Relaxed surfaces of BiTeIn2 (P4/mmm)

Miller indices refer to the conventional cell with roughly a = 4.4 Å, c = 6.2 Å. A slab's termination, or an adsorbate's site, needn't be the most stable one. Unless it was free, the lattice is the bulk crystal's, which may come from another functional.

A (001) slab (3 Bi, 6 In and 3 Te atoms), relaxed in r2SCAN+rVV10 with the first 4 atoms held:
12
Lattice="4.3867 0 0 0 4.3867 0 0 0 29.9392" pbc="T T F"
Bi 0 0 13.422
In 2.193 2.193 13.422
In 0 0 16.518
Te 2.193 2.193 16.518
Bi 0 0 7.135
In 2.193 2.193 7.411
In 0 0 10.188
Te 2.193 2.193 10.391
Bi 0 0 19.573
In 2.193 2.193 19.909
In 0 0 22.616
Te 2.193 2.193 23.021

A (110) slab (5 Bi, 10 In and 5 Te atoms), relaxed in r2SCAN+rVV10 with the first 4 atoms held:
20
Lattice="6.2037 0 0 0 6.1917 0 0 0 26.8674" pbc="T T F"
In 0 0 13.434
Bi 3.102 0 13.434
Te 0 3.096 13.434
In 3.102 3.096 13.434
Bi 3.102 0 7.095
Te 0 3.096 7.146
In 0 0 7.354
In 3.102 3.096 7.362
In 3.102 0 10.168
In 0 3.096 10.222
Te 3.102 3.096 10.346
Bi 0 0 10.42
Bi 0 0 16.448
Te 3.102 3.096 16.521
In 0 3.096 16.646
In 3.102 0 16.699
In 0 0 19.514
In 3.102 3.096 19.505
Te 0 3.096 19.721
Bi 3.102 0 19.772

A (210) slab (14 Bi, 28 In and 14 Te atoms), relaxed in r2SCAN+rVV10 with the first 20 atoms held:
56
Lattice="6.1917 0 0 0 19.6178 0 0 0 28.1924" pbc="T T F"
In 0 4.904 12.134
Te 3.096 4.904 12.134
In 0 14.713 12.134
Te 3.096 14.713 12.134
Bi 0 7.847 13.115
In 3.096 7.847 13.115
Bi 0 17.656 13.115
In 3.096 17.656 13.115
In 0 0.981 14.096
Te 3.096 0.981 14.096
In 0 10.79 14.096
Te 3.096 10.79 14.096
Bi 0 3.924 15.077
In 3.096 3.924 15.077
Bi 0 13.732 15.077
In 3.096 13.732 15.077
In 0 6.866 16.058
Te 3.096 6.866 16.058
In 0 16.675 16.058
Te 3.096 16.675 16.058
Bi 0 0.336 6.693
In 3.096 0.296 7.308
Te 3.096 12.857 8.122
Te 3.096 3.161 8.195
In 0 2.862 8.262
In 0 13.103 8.505
Bi 0 5.833 9.221
In 3.096 15.594 9.263
In 3.096 5.953 9.375
Bi 0 15.994 9.351
In 0 18.998 9.526
Te 3.096 8.863 10.087
Te 3.096 18.763 10.106
In 0 8.749 10.218
In 3.096 11.785 10.968
In 3.096 1.999 11.073
Bi 0 1.899 11.189
Bi 0 11.687 11.17
Bi 0 0.063 17.003
Bi 0 9.892 17.022
In 3.096 19.58 17.119
In 3.096 9.794 17.225
In 0 12.831 17.975
Te 3.096 2.816 18.086
Te 3.096 12.717 18.105
In 0 2.581 18.667
Bi 0 5.585 18.842
In 3.096 15.627 18.818
In 3.096 5.986 18.929
Bi 0 15.746 18.972
In 0 8.476 19.688
In 0 18.718 19.931
Te 3.096 18.419 19.997
Te 3.096 8.722 20.071
In 3.096 1.666 20.884
Bi 0 1.626 21.5

A (111) slab (6 Bi, 12 In and 6 Te atoms), relaxed in r2SCAN+rVV10 with the first 8 atoms held:
24
Lattice="6.2037 0 0 3.1018 6.9252 0 0 0 29.7131" pbc="T T F"
In 3.102 2.757 12.777
Bi 6.204 2.757 12.777
Te 3.102 5.525 14.163
In 6.204 5.525 14.163
Bi 3.102 1.368 15.55
In 6.204 1.368 15.55
In 3.102 4.136 16.937
Te 6.204 4.136 16.937
Bi 6.204 5.89 6.951
In 3.102 5.776 7.438
Te 6.204 1.577 8.606
In 3.102 1.332 8.72
In 6.204 4.439 9.604
Bi 3.102 4.122 10.035
In 6.204 0.066 11.314
Te 6.204 6.903 11.397
Bi 3.102 6.917 18.248
In 6.204 6.79 18.525
Te 3.102 2.742 19.638
In 6.204 2.604 19.814
In 3.102 5.732 21.137
Bi 6.204 5.272 21.192
In 3.102 1.204 22.2
Te 6.204 1.408 22.583
